Relaxed crystal structures

CaMg30CrO32 (P4/mmm), relaxed in r2SCAN+U:
{"group": "P4/mmm", "cell": {"a": 8.445, "c": 8.523}, "sites": [["Ca", "1a", 0, 0, 0], ["Mg", "1b", 0, 0, 0.5], ["Mg", "1d", 0.5, 0.5, 0.5], ["Mg", "2e", 0, 0.5, 0.5], ["Mg", "2f", 0, 0.5, 0], ["Mg", "4j", 0.2525, 0.2525, 0], ["Mg", "4k", 0.2502, 0.2502, 0.5], ["Mg", "8s", 0.2532, 0, 0.2533], ["Mg", "8t", 0.2512, 0.5, 0.2525], ["Cr", "1c", 0.5, 0.5, 0], ["O", "2g", 0, 0, 0.2622], ["O", "2h", 0.5, 0.5, 0.2661], ["O", "4i", 0, 0.5, 0.2515], ["O", "4l", 0.2628, 0, 0], ["O", "4m", 0.2516, 0, 0.5], ["O", "4n", 0.252, 0.5, 0], ["O", "4o", 0.2476, 0.5, 0.5], ["O", "8r", 0.25, 0.25, 0.2495]]}

MgCrO4 (Cmcm), relaxed in r2SCAN+U:
{"group": "Cmcm", "cell": {"a": 5.485, "b": 8.316, "c": 6.343}, "sites": [["Mg", "4a", 0, 0, 0], ["Cr", "4c", 0, 0.3586, 0.25], ["O", "8f", 0, 0.2466, 0.0437], ["O", "8g", 0.2521, 0.473, 0.25]]}

CaCrO4 (I41/amd), relaxed in r2SCAN+U:
{"group": "I4_1/amd", "origin": 2, "cell": {"a": 7.23, "c": 6.256}, "sites": [["Ca", "4a", 0, 0.75, 0.125], ["Cr", "4b", 0, 0.25, 0.375], ["O", "16h", 0, 0.0702, 0.2153]]}

Cr5O12 (P213), relaxed in r2SCAN+U:
{"group": "P2_13", "cell": {"a": 10.112}, "sites": [["Cr", "4a", 0.1423, 0.1423, 0.1423], ["Cr", "4a", 0.4142, 0.4142, 0.4142], ["Cr", "12b", 0.4547, 0.2293, 0.1263], ["O", "12b", 0.2977, 0.2388, 0.0831], ["O", "12b", 0.5445, 0.2969, 0.011], ["O", "12b", 0.4937, 0.0731, 0.145], ["O", "12b", 0.4767, 0.31, 0.2653]]}

Cr5O12 (Ia-3d), relaxed in r2SCAN+U:
{"group": "Ia-3d", "cell": {"a": 12.11}, "sites": [["Cr", "16a", 0, 0, 0], ["Cr", "24d", 0.375, 0, 0.25], ["O", "96h", 0.044, 0.0426, 0.6497]]}
